Relaxed structures from a DFT study of Si substituting for Ru at the coincidence interface of RuAl(110) with Ta-terminated WC-type TaN(0001)

They can include metastable forms and reference structures, such as a clean host or a free molecule. Learned potentials proposed many of the starting structures, and made any amorphous part.

A periodic cell (Al72N60Ru71SiTa80), relaxed in r2SCAN with the first 64 atoms held:
284
Lattice="5.9655 8.4365 0 -11.931 8.4365 0 0.6049 -0.4314 24.0188" pbc="T T T"
Ru -0.198 3.877 0.05
Ru 2.674 3.873 0.046
Ru -9.371 7.977 0.029
Ru 2.785 8.096 0.05
Ru 5.657 8.091 0.046
Ru -6.388 12.195 0.029
Ru -3.021 3.96 0.136
Ru -6.536 7.944 0.085
Ru -0.039 8.178 0.136
Ru -3.553 12.163 0.085
Al -7.869 5.762 0.229
Al -4.887 9.981 0.229
Al 1.196 1.733 0.281
Al -4.742 5.963 0.293
Al 4.179 5.951 0.281
Al -1.648 6.105 0.28
Al -1.759 10.181 0.293
Al 1.334 10.323 0.28
Al -1.744 1.773 0.514
Al 1.239 5.992 0.514
Al -7.832 10.123 0.498
Al -4.849 14.341 0.498
N -7.121 5.087 20.329
N -4.138 9.305 20.329
N 0.288 2.91 20.411
N 2.993 4.179 20.408
N -2.124 4.574 20.388
N 0.577 5.854 20.417
N -4.454 6.329 20.361
N -9.497 6.762 20.38
N 3.271 7.128 20.411
N -1.829 7.568 20.38
N -6.803 8.029 20.374
N 5.976 8.397 20.408
N 0.858 8.792 20.388
N -9.223 9.69 20.395
N 3.56 10.072 20.417
N -1.472 10.547 20.361
N -6.514 10.981 20.38
N 1.154 11.786 20.38
N -3.82 12.247 20.374
N -6.24 13.908 20.395
Ta -5.48 4.962 21.841
Ta -7.744 6.663 21.811
Ta -5.074 7.925 21.828
Ta -2.498 9.18 21.841
Ta -4.761 10.881 21.811
Ta -2.091 12.143 21.828
Ta -0.699 1.495 21.908
Ta 2.005 2.802 21.868
Ta -3.192 3.158 21.86
Ta -0.463 4.375 21.855
Ta 2.284 5.713 21.908
Ta -2.798 6.119 21.855
Ta 4.987 7.02 21.868
Ta -0.21 7.376 21.86
Ta -10.173 8.265 21.854
Ta 2.52 8.593 21.855
Ta -7.499 9.578 21.879
Ta 0.185 10.337 21.855
Ta -7.19 12.484 21.854
Ta -4.517 13.796 21.879
Ru -2.602 7.623 24.012
Ru 0.381 11.841 24.012
Al -4.733 3.889 2.293
Ru -6.279 5.941 2.28
Ru -3.239 5.982 2.317
Al -10.757 8.027 2.332
Al -4.771 8.031 2.269
Al -1.753 8.108 2.291
Ru -6.263 10.126 2.333
Ru -3.296 10.159 2.281
Ru -0.256 10.201 2.318
Al -7.772 12.245 2.332
Al -1.79 12.249 2.271
Ru -3.281 14.343 2.332
Ru -0.244 1.751 2.413
Al -1.718 3.872 2.394
Al 1.21 3.889 2.362
Ru -0.286 5.999 2.386
Ru 2.741 5.969 2.41
Al -7.818 8.039 2.358
Al 1.269 8.091 2.391
Al 4.194 8.108 2.362
Ru -9.309 10.174 2.391
Ru 2.698 10.218 2.387
Al -4.834 12.256 2.36
Ru -6.325 14.392 2.39
Al -7.758 5.945 4.431
Al -4.753 5.961 4.429
Ru -9.264 8.063 4.433
Ru -6.253 8.05 4.403
Ru -3.265 8.074 4.411
Al -4.77 10.164 4.441
Al -1.773 10.178 4.434
Ru -6.278 12.281 4.433
Ru -3.269 12.266 4.407
Ru -0.28 12.288 4.415
Al -1.77 1.765 4.523
Al 1.191 1.76 4.541
Ru -3.262 3.867 4.464
Ru -0.288 3.879 4.492
Ru 2.697 3.859 4.461
Al -1.781 5.981 4.5
Al 1.222 5.982 4.506
Al 4.177 5.979 4.537
Ru -0.276 8.085 4.452
Ru 2.7 8.101 4.49
Ru 5.679 8.079 4.465
Al -7.75 10.165 4.458
Al 1.205 10.2 4.506
Al -4.766 14.383 4.458
Ru -6.283 5.941 6.517
Al -7.753 8.068 6.479
Al -4.778 8.057 6.512
Ru -3.287 10.158 6.542
Al -4.765 12.283 6.484
Al -1.792 12.267 6.52
Ru -0.292 1.783 6.635
Al -4.749 3.863 6.566
Al -1.792 3.885 6.642
Al 1.209 3.879 6.578
Ru -3.271 5.973 6.599
Ru -0.265 5.983 6.605
Ru 2.698 5.997 6.624
Al -10.717 8.096 6.558
Al -1.756 8.071 6.551
Al 1.203 8.1 6.623
Al 4.188 8.106 6.577
Ru -9.214 10.2 6.579
Ru -6.258 10.177 6.559
Ru -0.288 10.182 6.592
Ru 2.7 10.224 6.644
Al -7.733 12.313 6.555
Ru -6.229 14.421 6.579
Ru -3.273 14.393 6.557
Al -4.89 5.982 8.558
Ru -9.174 8.079 8.632
Ru -6.318 8.073 8.611
Al -1.865 10.16 8.624
Ru -6.189 12.299 8.631
Ru -3.331 12.289 8.619
Al 1.28 1.776 8.668
Ru 2.711 3.902 8.67
Al -7.755 5.925 8.658
Al -1.707 5.955 8.703
Al 4.268 5.996 8.666
Ru -3.273 8.015 8.669
Ru 2.739 8.124 8.741
Ru 5.686 8.131 8.676
Al -7.725 10.231 8.684
Al -4.772 10.151 8.665
Al 1.208 10.169 8.744
Ru -0.298 12.244 8.667
Al -4.736 14.45 8.682
Al -1.774 1.838 8.775
Ru -0.253 3.897 8.751
Al 1.246 6.024 8.752
Ru -0.315 8.082 8.781
Ru -3.339 3.983 8.911
Al -10.67 8.122 10.53
Al -4.873 8.088 10.497
Al -1.863 12.248 10.512
Al -7.685 12.345 10.528
Al -4.728 12.284 10.748
Al -1.697 3.933 10.805
Al 1.383 3.996 10.78
Al -1.928 7.776 10.818
Al -7.722 8.074 10.753
Al 1.264 8.133 10.765
Al 4.334 8.246 10.783
Al 0.939 11.963 10.836
Ru -0.025 1.876 10.922
Si -3.755 5.718 10.865
Ru -6.264 5.882 10.93
Ru 2.984 6.096 10.923
Ru -0.634 10.021 10.924
Ru -3.397 10.059 10.977
Ru -9.128 10.214 10.998
Ru -6.266 10.236 10.984
Ru -6.115 14.438 10.996
Ru -3.237 14.426 10.968
Ru -0.057 5.984 11.058
Ru 2.786 10.225 11.052
Ta -2.152 12.099 13.149
Ta -0.793 1.466 13.215
Ta 1.923 2.689 13.216
Ta -3.076 3.228 13.228
Ta -0.415 4.413 13.219
Ta -5.381 4.973 13.222
Ta 2.175 5.689 13.203
Ta -2.702 6.167 13.179
Ta -7.792 6.595 13.184
Ta 4.91 6.906 13.208
Ta -0.114 7.467 13.206
Ta -5.147 7.88 13.154
Ta -10.243 8.252 13.154
Ta 2.571 8.629 13.215
Ta -2.402 9.159 13.207
Ta -7.546 9.554 13.185
Ta 0.28 10.406 13.202
Ta -4.809 10.814 13.182
Ta -7.261 12.473 13.151
Ta -4.549 13.772 13.181
N 2.964 4.166 14.65
N -7.116 5.065 14.644
N -6.843 8.01 14.645
N -4.136 9.288 14.64
N -1.443 10.541 14.644
N -6.552 10.935 14.641
N -3.856 12.224 14.643
N -6.27 13.883 14.649
N -3.565 15.154 14.64
N 0.261 2.874 14.689
N -4.74 3.369 14.7
N -2.068 4.614 14.689
N 0.557 5.863 14.68
N -4.433 6.328 14.655
N 3.245 7.096 14.681
N -1.767 7.582 14.685
N 5.949 8.382 14.655
N 0.91 8.831 14.692
N -9.255 9.665 14.655
N 3.54 10.08 14.69
Ta -0.707 1.496 16.103
Ta 1.98 2.772 16.091
Ta -3.076 3.207 16.105
Ta -0.401 4.457 16.104
Ta -5.446 4.914 16.084
Ta 2.275 5.716 16.098
Ta -2.766 6.172 16.082
Ta -7.838 6.601 16.065
Ta 4.963 6.989 16.088
Ta -0.095 7.423 16.097
Ta -5.147 7.872 16.055
Ta -10.243 8.261 16.066
Ta 2.58 8.672 16.103
Ta -2.465 9.131 16.076
Ta -7.549 9.543 16.073
Ta 0.216 10.39 16.09
Ta -4.856 10.821 16.065
Ta -2.163 12.089 16.053
Ta -7.261 12.48 16.063
Ta -4.565 13.759 16.072
N 0.293 2.907 17.544
N 2.985 4.183 17.533
N -2.087 4.61 17.537
N -7.142 5.055 17.503
N 0.595 5.864 17.543
N -4.458 6.323 17.512
N 3.276 7.124 17.542
N -1.785 7.57 17.526
N -6.839 8.013 17.507
N 5.968 8.4 17.535
N 0.895 8.825 17.537
N -4.16 9.274 17.502
N -9.238 9.674 17.524
N 3.578 10.081 17.545
N -1.478 10.539 17.511
N -6.553 10.953 17.511
N 1.199 11.79 17.53
N -3.857 12.231 17.506
N -6.255 13.892 17.522
N -3.57 15.17 17.512
Ta -7.832 6.613 18.94
Ta -5.145 7.878 18.942
Ta -4.849 10.832 18.939
Ta -2.163 12.096 18.941
Ta -0.702 1.504 18.998
Ta 1.991 2.78 18.977
Ta -3.09 3.192 18.977
Ta -0.407 4.458 18.983
Ta -5.452 4.916 18.952
Ta 2.281 5.722 18.996
Ta -2.781 6.16 18.964
Ta 4.974 6.998 18.976
Ta -0.108 7.41 18.975
Ta -10.229 8.281 18.965
Ta 2.576 8.675 18.983
Ta -2.47 9.133 18.95
Ta -7.535 9.56 18.969
Ta 0.201 10.377 18.965
Ta -7.246 12.5 18.964
Ta -4.552 13.778 18.968

A periodic cell (Al72N60Ru71SiTa80), relaxed in r2SCAN with the first 64 atoms held:
284
Lattice="5.9655 8.4365 0 -11.931 8.4365 0 0.6049 -0.4314 24.0188" pbc="T T T"
Ru -0.198 3.877 0.05
Ru 2.674 3.873 0.046
Ru -9.371 7.977 0.029
Ru 2.785 8.096 0.05
Ru 5.657 8.091 0.046
Ru -6.388 12.195 0.029
Ru -3.021 3.96 0.136
Ru -6.536 7.944 0.085
Ru -0.039 8.178 0.136
Ru -3.553 12.163 0.085
Al -7.869 5.762 0.229
Al -4.887 9.981 0.229
Al 1.196 1.733 0.281
Al -4.742 5.963 0.293
Al 4.179 5.951 0.281
Al -1.648 6.105 0.28
Al -1.759 10.181 0.293
Al 1.334 10.323 0.28
Al -1.744 1.773 0.514
Al 1.239 5.992 0.514
Al -7.832 10.123 0.498
Al -4.849 14.341 0.498
N -7.121 5.087 20.329
N -4.138 9.305 20.329
N 0.288 2.91 20.411
N 2.993 4.179 20.408
N -2.124 4.574 20.388
N 0.577 5.854 20.417
N -4.454 6.329 20.361
N -9.497 6.762 20.38
N 3.271 7.128 20.411
N -1.829 7.568 20.38
N -6.803 8.029 20.374
N 5.976 8.397 20.408
N 0.858 8.792 20.388
N -9.223 9.69 20.395
N 3.56 10.072 20.417
N -1.472 10.547 20.361
N -6.514 10.981 20.38
N 1.154 11.786 20.38
N -3.82 12.247 20.374
N -6.24 13.908 20.395
Ta -5.48 4.962 21.841
Ta -7.744 6.663 21.811
Ta -5.074 7.925 21.828
Ta -2.498 9.18 21.841
Ta -4.761 10.881 21.811
Ta -2.091 12.143 21.828
Ta -0.699 1.495 21.908
Ta 2.005 2.802 21.868
Ta -3.192 3.158 21.86
Ta -0.463 4.375 21.855
Ta 2.284 5.713 21.908
Ta -2.798 6.119 21.855
Ta 4.987 7.02 21.868
Ta -0.21 7.376 21.86
Ta -10.173 8.265 21.854
Ta 2.52 8.593 21.855
Ta -7.499 9.578 21.879
Ta 0.185 10.337 21.855
Ta -7.19 12.484 21.854
Ta -4.517 13.796 21.879
Ru -2.602 7.623 24.012
Ru 0.381 11.841 24.012
Al -4.733 3.89 2.29
Ru -6.277 5.941 2.276
Ru -3.237 5.983 2.314
Al -10.753 8.027 2.332
Al -4.77 8.032 2.268
Al -1.748 8.109 2.29
Ru -6.259 10.128 2.333
Ru -3.294 10.161 2.282
Ru -0.254 10.202 2.318
Al -7.769 12.244 2.334
Al -1.787 12.25 2.269
Ru -3.278 14.345 2.331
Ru -0.241 1.75 2.412
Al -1.713 3.872 2.389
Al 1.215 3.888 2.359
Ru -0.28 6 2.383
Ru 2.742 5.968 2.412
Al -7.811 8.04 2.361
Al 1.268 8.091 2.393
Al 4.196 8.107 2.357
Ru -9.305 10.174 2.39
Ru 2.699 10.218 2.387
Al -4.829 12.258 2.363
Ru -6.324 14.392 2.388
Al -7.743 5.949 4.431
Al -4.758 5.962 4.419
Ru -9.256 8.063 4.432
Ru -6.244 8.056 4.407
Ru -3.258 8.071 4.409
Al -4.758 10.167 4.449
Al -1.771 10.181 4.436
Ru -6.272 12.277 4.436
Ru -3.261 12.272 4.411
Ru -0.279 12.287 4.412
Al -4.771 14.384 4.447
Al -1.768 1.765 4.518
Al 1.199 1.758 4.54
Ru -3.256 3.87 4.453
Ru -0.277 3.875 4.485
Ru 2.699 3.862 4.464
Al -1.758 5.982 4.482
Al 1.214 5.985 4.514
Al 4.183 5.975 4.536
Ru -0.274 8.095 4.459
Ru 2.705 8.097 4.485
Ru 5.681 8.081 4.46
Al -7.747 10.166 4.459
Al 1.211 10.2 4.508
Al -4.751 3.862 6.548
Ru -6.26 5.954 6.532
Ru -3.242 5.966 6.546
Al -7.743 8.067 6.485
Al -4.756 8.066 6.52
Al -4.76 12.279 6.491
Al -1.768 12.284 6.532
Ru -3.281 14.394 6.527
Ru -0.285 1.775 6.628
Al -1.772 3.872 6.62
Al 1.206 3.88 6.582
Ru -0.275 5.987 6.625
Ru 2.7 5.992 6.619
Al -10.709 8.098 6.553
Al -1.764 8.081 6.557
Al 1.208 8.099 6.614
Al 4.194 8.099 6.573
Ru -9.209 10.202 6.583
Ru -6.252 10.171 6.559
Ru -3.266 10.172 6.552
Ru -0.283 10.196 6.601
Ru 2.708 10.208 6.635
Al -7.723 12.312 6.558
Ru -6.223 14.421 6.578
Al -4.772 5.985 8.508
Al -7.777 5.936 8.579
Ru -9.162 8.075 8.639
Ru -6.311 8.063 8.645
Al -1.828 10.167 8.636
Ru -6.181 12.307 8.637
Ru -3.299 12.299 8.624
Al 1.279 1.785 8.669
Ru 2.715 3.907 8.672
Al -1.794 5.947 8.745
Al 4.273 5.997 8.662
Ru -3.275 8.032 8.679
Ru 2.746 8.114 8.736
Ru 5.703 8.121 8.668
Al -7.714 10.237 8.68
Al -4.764 10.171 8.654
Ru -0.258 12.305 8.73
Al -4.716 14.445 8.673
Al -1.749 1.813 8.769
Ru -3.31 3.882 8.768
Ru -0.261 3.91 8.756
Al 1.249 6.02 8.756
Ru -0.307 8.065 8.76
Al 1.201 10.154 8.751
Al -10.665 8.138 10.529
Al -4.816 8.18 10.508
Al -1.868 12.2 10.53
Al -7.675 12.357 10.527
Al 1.245 8.108 10.749
Al -4.717 12.289 10.748
Al -4.833 3.56 10.831
Al -1.804 3.96 10.772
Al 1.378 4.018 10.782
Al -1.895 7.842 10.793
Al -7.779 8.157 10.761
Al 4.372 8.229 10.773
Ru -0.036 1.902 10.925
Si -6.355 5.962 10.945
Ru 2.999 6.103 10.932
Ru -0.563 10.069 10.917
Ru -3.893 5.905 10.95
Ru -0.123 5.97 11.046
Ru -3.367 10.107 10.98
Ru -6.265 10.231 10.977
Ru -9.138 10.253 10.988
Ru -6.075 14.436 10.986
Ru -3.136 14.425 10.955
Ru 2.809 10.164 11.052
Ta -5.142 7.871 13.147
Ta -0.804 1.466 13.213
Ta 1.918 2.688 13.214
Ta -3.09 3.254 13.217
Ta -0.42 4.421 13.207
Ta 2.171 5.688 13.205
Ta -2.722 6.192 13.164
Ta -7.806 6.556 13.2
Ta 4.915 6.908 13.209
Ta -0.112 7.472 13.204
Ta -10.249 8.25 13.151
Ta 2.576 8.634 13.207
Ta -2.385 9.165 13.218
Ta -7.538 9.555 13.189
Ta 0.279 10.439 13.21
Ta -4.814 10.806 13.18
Ta -2.168 12.085 13.17
Ta -7.264 12.468 13.151
Ta -4.557 13.758 13.183
Ta -5.415 4.934 13.256
N 2.961 4.167 14.648
N -4.429 6.323 14.639
N -6.843 8.001 14.642
N -4.145 9.274 14.635
N -9.256 9.664 14.649
N -6.554 10.932 14.639
N -3.87 12.219 14.649
N -6.271 13.882 14.648
N -3.565 15.154 14.639
N 0.255 2.879 14.682
N -4.747 3.38 14.712
N -2.074 4.619 14.689
N -7.133 5.059 14.672
N 0.553 5.865 14.68
N 3.244 7.097 14.678
N -1.768 7.588 14.69
N 5.946 8.382 14.653
N 0.909 8.838 14.689
N 3.536 10.084 14.687
N -1.448 10.536 14.662
Ta -0.709 1.498 16.1
Ta 1.977 2.772 16.089
Ta -3.076 3.21 16.103
Ta -0.404 4.457 16.099
Ta -5.451 4.917 16.093
Ta 2.274 5.716 16.096
Ta -2.768 6.172 16.081
Ta -7.842 6.601 16.074
Ta 4.961 6.99 16.088
Ta -0.096 7.426 16.096
Ta -5.151 7.869 16.054
Ta -10.245 8.262 16.065
Ta 2.579 8.674 16.1
Ta -2.47 9.129 16.08
Ta -7.552 9.539 16.073
Ta 0.214 10.39 16.095
Ta -4.862 10.816 16.065
Ta -2.17 12.086 16.065
Ta -7.264 12.479 16.063
Ta -4.569 13.759 16.073
N 0.292 2.908 17.541
N 2.983 4.183 17.532
N -2.088 4.609 17.535
N -7.146 5.054 17.511
N 0.594 5.864 17.541
N -4.46 6.323 17.513
N 3.274 7.125 17.541
N -1.785 7.57 17.526
N -6.843 8.012 17.508
N 5.966 8.401 17.534
N 0.894 8.825 17.537
N -4.164 9.272 17.502
N -9.24 9.673 17.522
N 3.576 10.082 17.544
N -1.48 10.538 17.516
N -6.556 10.952 17.511
N 1.199 11.791 17.534
N -3.861 12.229 17.508
N -6.257 13.891 17.522
N -3.573 15.171 17.514
Ta -7.833 6.613 18.943
Ta -5.147 7.877 18.942
Ta -4.851 10.831 18.94
Ta -2.164 12.095 18.945
Ta -0.703 1.504 18.996
Ta 1.99 2.78 18.976
Ta -3.09 3.192 18.977
Ta -0.407 4.458 18.982
Ta -5.453 4.915 18.956
Ta 2.28 5.722 18.995
Ta -2.782 6.159 18.963
Ta 4.973 6.998 18.976
Ta -0.108 7.41 18.975
Ta -10.23 8.281 18.965
Ta 2.575 8.675 18.982
Ta -2.471 9.133 18.952
Ta -7.536 9.56 18.969
Ta 0.201 10.377 18.966
Ta -7.248 12.499 18.964
Ta -4.554 13.777 18.969

A periodic cell (Al72N60Ru71SiTa80), relaxed in r2SCAN with the first 64 atoms held:
284
Lattice="5.9655 8.4365 0 -11.931 8.4365 0 0.6049 -0.4314 24.0188" pbc="T T T"
Ru -0.198 3.877 0.05
Ru 2.674 3.873 0.046
Ru -9.371 7.977 0.029
Ru 2.785 8.096 0.05
Ru 5.657 8.091 0.046
Ru -6.388 12.195 0.029
Ru -3.021 3.96 0.136
Ru -6.536 7.944 0.085
Ru -0.039 8.178 0.136
Ru -3.553 12.163 0.085
Al -7.869 5.762 0.229
Al -4.887 9.981 0.229
Al 1.196 1.733 0.281
Al -4.742 5.963 0.293
Al 4.179 5.951 0.281
Al -1.648 6.105 0.28
Al -1.759 10.181 0.293
Al 1.334 10.323 0.28
Al -1.744 1.773 0.514
Al 1.239 5.992 0.514
Al -7.832 10.123 0.498
Al -4.849 14.341 0.498
N -7.121 5.087 20.329
N -4.138 9.305 20.329
N 0.288 2.91 20.411
N 2.993 4.179 20.408
N -2.124 4.574 20.388
N 0.577 5.854 20.417
N -4.454 6.329 20.361
N -9.497 6.762 20.38
N 3.271 7.128 20.411
N -1.829 7.568 20.38
N -6.803 8.029 20.374
N 5.976 8.397 20.408
N 0.858 8.792 20.388
N -9.223 9.69 20.395
N 3.56 10.072 20.417
N -1.472 10.547 20.361
N -6.514 10.981 20.38
N 1.154 11.786 20.38
N -3.82 12.247 20.374
N -6.24 13.908 20.395
Ta -5.48 4.962 21.841
Ta -7.744 6.663 21.811
Ta -5.074 7.925 21.828
Ta -2.498 9.18 21.841
Ta -4.761 10.881 21.811
Ta -2.091 12.143 21.828
Ta -0.699 1.495 21.908
Ta 2.005 2.802 21.868
Ta -3.192 3.158 21.86
Ta -0.463 4.375 21.855
Ta 2.284 5.713 21.908
Ta -2.798 6.119 21.855
Ta 4.987 7.02 21.868
Ta -0.21 7.376 21.86
Ta -10.173 8.265 21.854
Ta 2.52 8.593 21.855
Ta -7.499 9.578 21.879
Ta 0.185 10.337 21.855
Ta -7.19 12.484 21.854
Ta -4.517 13.796 21.879
Ru -2.602 7.623 24.012
Ru 0.381 11.841 24.012
Al -4.738 3.875 2.294
Ru -6.281 5.925 2.283
Ru -3.242 5.965 2.322
Al -10.76 8.01 2.335
Al -4.775 8.016 2.267
Al -1.757 8.092 2.293
Ru -6.263 10.111 2.333
Ru -3.3 10.143 2.282
Ru -0.262 10.184 2.319
Al -7.777 12.229 2.337
Al -1.794 12.235 2.267
Ru -3.28 14.329 2.332
Ru -0.247 1.732 2.408
Al -1.721 3.854 2.397
Al 1.204 3.873 2.362
Ru 2.735 5.949 2.41
Ru -0.291 5.981 2.386
Al -7.815 8.024 2.358
Al 1.258 8.073 2.392
Al 4.19 8.09 2.358
Ru -9.311 10.156 2.389
Ru 2.693 10.2 2.385
Al -4.834 12.243 2.359
Ru -6.328 14.373 2.389
Al -7.752 5.92 4.442
Al -4.764 5.929 4.436
Ru -9.26 8.036 4.429
Ru -6.249 8.024 4.408
Ru -3.273 8.039 4.414
Al -7.744 10.14 4.448
Al -4.768 10.138 4.446
Al -1.784 10.146 4.431
Ru -3.27 12.241 4.408
Ru -6.278 12.254 4.432
Ru -0.292 12.261 4.411
Al -1.777 1.729 4.509
Al 1.179 1.724 4.536
Ru -3.268 3.836 4.464
Ru -0.295 3.846 4.494
Ru 2.682 3.829 4.466
Al -1.785 5.946 4.512
Al 1.201 5.946 4.517
Al 4.165 5.943 4.537
Ru 5.668 8.043 4.46
Ru -0.289 8.05 4.461
Ru 2.685 8.064 4.481
Al 1.187 10.166 4.495
Al -4.766 14.357 4.454
Ru -6.269 5.914 6.547
Al -7.749 8.029 6.483
Al -4.769 8.02 6.53
Al -10.716 8.054 6.539
Ru -3.285 10.126 6.549
Al -4.769 12.249 6.486
Al -1.79 12.24 6.524
Al -7.733 12.28 6.548
Ru -0.312 1.716 6.63
Al -4.776 3.809 6.556
Al -1.775 3.821 6.647
Al 1.179 3.82 6.593
Ru -3.284 5.909 6.603
Ru -0.291 5.917 6.648
Ru 2.673 5.943 6.624
Al -1.789 8.015 6.554
Al 1.193 8.044 6.622
Al 4.154 8.049 6.569
Ru -6.259 10.139 6.561
Ru -0.311 10.132 6.589
Ru -9.203 10.166 6.553
Ru 2.676 10.163 6.607
Ru -6.234 14.383 6.57
Ru -3.274 14.354 6.557
Al 1.306 1.684 8.575
Al -4.847 5.902 8.65
Al 4.255 5.945 8.643
Ru -9.19 8.03 8.624
Ru -6.324 8.031 8.626
Al -1.865 10.117 8.649
Ru -3.341 12.242 8.623
Ru -6.204 12.25 8.63
Al -1.845 1.739 8.726
Ru 2.701 3.854 8.669
Al -7.763 5.883 8.666
Ru -3.281 7.978 8.675
Ru -0.337 8.02 8.745
Ru 5.669 8.074 8.664
Al -4.78 10.098 8.666
Al 1.163 10.112 8.734
Al -7.737 10.181 8.679
Ru -0.31 12.209 8.663
Al -4.747 14.389 8.676
Ru -3.311 3.81 8.76
Al -1.778 5.861 8.766
Al 1.201 5.965 8.759
Ru 2.718 8.063 8.765
Ru -0.22 3.717 8.907
Al -10.67 8.036 10.517
Al -4.852 7.997 10.512
Al -1.87 12.213 10.51
Al -7.692 12.318 10.53
Al -7.754 8.053 10.742
Al -4.769 12.275 10.742
Al -4.936 3.67 10.794
Al -1.845 3.812 10.798
Al 1.491 4.149 10.819
Al -1.91 7.859 10.796
Al 1.165 8.036 10.76
Al 4.355 8.322 10.806
Si 0.197 2.003 10.872
Ru -3.557 5.832 10.933
Ru 3.001 6.13 10.92
Ru -0.591 10.047 10.933
Ru -9.249 10.193 10.948
Ru -6.392 5.859 10.989
Ru -3.432 10.072 10.991
Ru 2.571 10.142 11.041
Ru -6.301 10.192 10.968
Ru -6.157 14.435 10.982
Ru -3.275 14.388 10.979
Ru -0.257 5.902 11.058
Ta -2.127 12.117 13.148
Ta -0.773 1.502 13.184
Ta 1.929 2.728 13.219
Ta -3.103 3.273 13.215
Ta -0.4 4.461 13.217
Ta -5.363 4.98 13.228
Ta 2.202 5.72 13.215
Ta -2.694 6.239 13.211
Ta -7.786 6.588 13.182
Ta 4.931 6.945 13.203
Ta -0.118 7.499 13.221
Ta -5.113 7.902 13.15
Ta -10.229 8.241 13.158
Ta 2.587 8.669 13.198
Ta -2.378 9.196 13.223
Ta -7.546 9.563 13.175
Ta 0.29 10.448 13.208
Ta -4.811 10.802 13.18
Ta -7.264 12.483 13.157
Ta -4.561 13.779 13.174
N -6.835 8.02 14.637
N 5.952 8.399 14.64
N -9.259 9.674 14.645
N -6.553 10.945 14.637
N -3.853 12.234 14.636
N -6.27 13.894 14.645
N -3.567 15.163 14.637
N 0.269 2.902 14.68
N -4.738 3.393 14.712
N 2.968 4.185 14.655
N -2.07 4.639 14.688
N -7.11 5.084 14.653
N 0.561 5.884 14.684
N -4.417 6.346 14.659
N 3.254 7.115 14.675
N -1.753 7.617 14.714
N 0.918 8.858 14.687
N -4.129 9.304 14.651
N 3.549 10.1 14.662
N -1.434 10.563 14.658
Ta -0.701 1.511 16.087
Ta 1.982 2.782 16.09
Ta -3.067 3.223 16.099
Ta -0.397 4.469 16.104
Ta -5.444 4.93 16.089
Ta 2.281 5.73 16.1
Ta -2.761 6.189 16.096
Ta -7.837 6.613 16.065
Ta 4.967 7.002 16.084
Ta -0.085 7.443 16.103
Ta -5.145 7.886 16.057
Ta -10.243 8.272 16.064
Ta 2.589 8.688 16.095
Ta -2.462 9.15 16.089
Ta -7.548 9.552 16.068
Ta 0.223 10.407 16.095
Ta -4.855 10.831 16.064
Ta -2.162 12.103 16.056
Ta -7.258 12.491 16.064
Ta -4.565 13.768 16.068
N 0.295 2.914 17.54
N -4.761 3.364 17.531
N 2.986 4.191 17.533
N -2.083 4.617 17.537
N -7.142 5.064 17.505
N 0.599 5.873 17.544
N -4.457 6.333 17.516
N -9.535 6.741 17.511
N 3.279 7.135 17.539
N -1.779 7.583 17.532
N -6.839 8.022 17.506
N 5.968 8.412 17.529
N 0.902 8.836 17.537
N -4.16 9.283 17.505
N -9.236 9.682 17.521
N 3.585 10.091 17.538
N -1.474 10.551 17.516
N -6.552 10.96 17.511
N -3.856 12.239 17.505
N -6.253 13.9 17.52
Ta -7.832 6.618 18.94
Ta -5.145 7.883 18.943
Ta -4.849 10.836 18.94
Ta -2.162 12.101 18.943
Ta -0.7 1.508 18.994
Ta 1.992 2.784 18.976
Ta -3.087 3.196 18.976
Ta -0.405 4.462 18.983
Ta -5.451 4.921 18.954
Ta 2.282 5.727 18.997
Ta -2.779 6.164 18.967
Ta 4.975 7.003 18.975
Ta -0.105 7.415 18.978
Ta -10.228 8.286 18.964
Ta 2.579 8.681 18.981
Ta -2.468 9.139 18.954
Ta -7.535 9.564 18.968
Ta 0.204 10.382 18.967
Ta -7.245 12.504 18.964
Ta -4.552 13.782 18.967
